Relaxed point defects in TiV2C2 (Fddd)

Each is one defect in a periodic cell, named by the atoms that it adds and removes. Nearby atoms may have rearranged, and its site needn't be the most stable one. Unless it was free, the lattice is the bulk crystal's, which may come from another functional.

One C vacancy (C31Ti16V32), relaxed in r2SCAN:
79
Lattice="-4.2633 0 8.761 -8.5267 -5.826 0 17.0533 0 0" pbc="T T T"
Ti -4.262 -4.379 0.017
C -2.133 -4.374 0.019
Ti -0.005 -4.363 0.008
C 6.392 -4.375 0.014
Ti 8.529 -1.466 0.014
C 10.659 -1.457 0.018
C 2.138 -1.449 0.015
Ti 4.269 -1.448 0.018
V -6.542 -5.791 1.41
V 2.004 -5.787 1.386
V -2.258 -2.876 1.389
V 2.256 -2.943 1.395
V 6.271 -2.887 1.398
V 10.786 -2.949 1.394
V 6.524 -0.038 1.394
V 15.068 -0.039 1.401
C -4.262 -2.913 1.498
C 4.264 -2.914 1.498
C 0 -0.001 1.513
C 8.528 0 1.505
C -6.396 -4.375 2.89
C 2.136 -4.375 2.889
V 8.641 -4.313 2.893
C -2.131 -1.454 2.884
V -0.114 -1.517 2.89
C 6.392 -1.451 2.895
V 0.132 -4.403 3.008
V -4.4 -4.332 2.994
V 4.139 -4.335 2.985
V 4.392 -1.492 2.991
V 12.927 -1.498 2.989
V 8.396 -1.425 3.008
Ti -2.143 -5.816 4.387
C 4.284 -5.825 4.36
Ti 6.41 -5.797 4.358
C 8.504 -2.957 4.377
Ti -6.415 -2.928 4.388
C -4.262 -2.914 4.4
Ti -2.11 -2.899 4.385
C 0.024 -2.87 4.375
Ti 2.137 -2.905 4.381
C 4.264 -2.913 4.395
Ti 6.392 -2.923 4.386
Ti 2.119 -0.03 4.366
C 4.244 -0.002 4.368
C 8.528 0 4.407
Ti 10.672 -0.011 4.38
V -4.412 -4.409 5.778
V 4.14 -4.402 5.769
V -8.415 -4.341 5.823
V 0.134 -4.321 5.764
V -0.111 -1.486 5.821
V 8.395 -1.506 5.766
V -4.111 -1.416 5.769
V 4.387 -1.426 5.777
C -6.415 -4.394 5.872
C 2.138 -4.37 5.873
C 6.39 -1.457 5.878
C -2.11 -1.433 5.867
C 4.267 -5.824 7.256
C 0.003 -2.894 7.263
C 8.525 -2.933 7.263
C 4.261 -0.003 7.272
V -6.273 -5.804 7.363
V 2.265 -5.795 7.367
V -6.521 -2.963 7.368
V -2.004 -2.866 7.369
V 2.016 -2.949 7.378
V 6.511 -2.877 7.378
V -2.248 -0.024 7.358
V 6.26 -0.031 7.372
C -2.138 -4.361 8.744
Ti -4.261 -1.455 8.745
Ti 8.527 -1.459 8.75
C 10.659 -1.461 8.742
C -10.656 -4.373 8.75
Ti -0.005 -4.369 8.75
Ti 4.267 -4.37 8.752
C 2.137 -1.46 8.753
